Relaxed surfaces of BaCaZn (Cmcm)

Miller indices refer to the conventional cell with roughly a = 4.5 Å, b = 23.4 Å, c = 4.5 Å. A slab's termination, or an adsorbate's site, needn't be the most stable one. Unless it was free, the lattice is the bulk crystal's, which may come from another functional.

A (010) slab (2 Ba, 2 Ca and 2 Zn atoms), relaxed in RPBE:
6
Lattice="4.4565 0 0 0 4.4771 0 0 0 24.2967" pbc="T T F"
Ba 1.114 0 7.859
Ca 3.342 2.239 10.594
Zn 1.114 0 11.356
Zn 3.342 0 12.941
Ca 1.114 2.239 13.703
Ba 3.342 0 16.437

A (010) slab with N added as an adsorbate (4 Ba, 4 Ca, 1 N and 4 Zn atoms), relaxed in RPBE with the first 8 atoms held:
13
Lattice="4.4565 4.4771 0 -4.4565 4.4771 0 0 0 24.2967" pbc="T T F"
Ba -3.342 4.477 6.609
Ba 1.114 4.477 6.609
Ca -1.114 2.239 9.344
Ca -1.114 6.716 9.344
Zn -3.342 4.477 10.106
Zn 1.114 4.477 10.106
Zn -1.114 4.477 11.691
Zn 3.342 4.477 11.691
Ca 1.079 2.239 12.444
Ca 1.145 6.716 12.796
N 1.939 6.716 14.9
Ba -1.363 4.255 15.401
Ba 3.094 4.7 15.401

A (010) slab with N added as an adsorbate (4 Ba, 4 Ca, 1 N and 4 Zn atoms), relaxed in RPBE with the first 8 atoms held:
13
Lattice="4.4565 4.4771 0 -4.4565 4.4771 0 0 0 24.2967" pbc="T T F"
Ba -3.342 4.477 6.609
Ba 1.114 4.477 6.609
Ca -1.114 2.239 9.344
Ca -1.114 6.716 9.344
Zn -3.342 4.477 10.106
Zn 1.114 4.477 10.106
Zn -1.114 4.477 11.691
Zn 3.342 4.477 11.691
Ca 0.831 2.239 12.691
Ca 1.398 6.716 12.691
N -1.114 2.239 14.032
Ba -1.114 4.28 15.309
Ba 3.342 4.675 15.309

A (010) slab (4 Ba, 4 Ca and 4 Zn atoms), relaxed in RPBE with the first 8 atoms held:
12
Lattice="4.4565 4.4771 0 -4.4565 4.4771 0 0 0 24.2967" pbc="T T F"
Ba -3.342 4.477 6.609
Ba 1.114 4.477 6.609
Ca -1.114 2.239 9.344
Ca -1.114 6.716 9.344
Zn -3.342 4.477 10.106
Zn 1.114 4.477 10.106
Zn -1.114 4.477 11.691
Zn 3.342 4.477 11.691
Ca 1.114 2.239 12.454
Ca 1.113 6.716 12.454
Ba -1.116 4.476 15.197
Ba 3.34 4.478 15.197
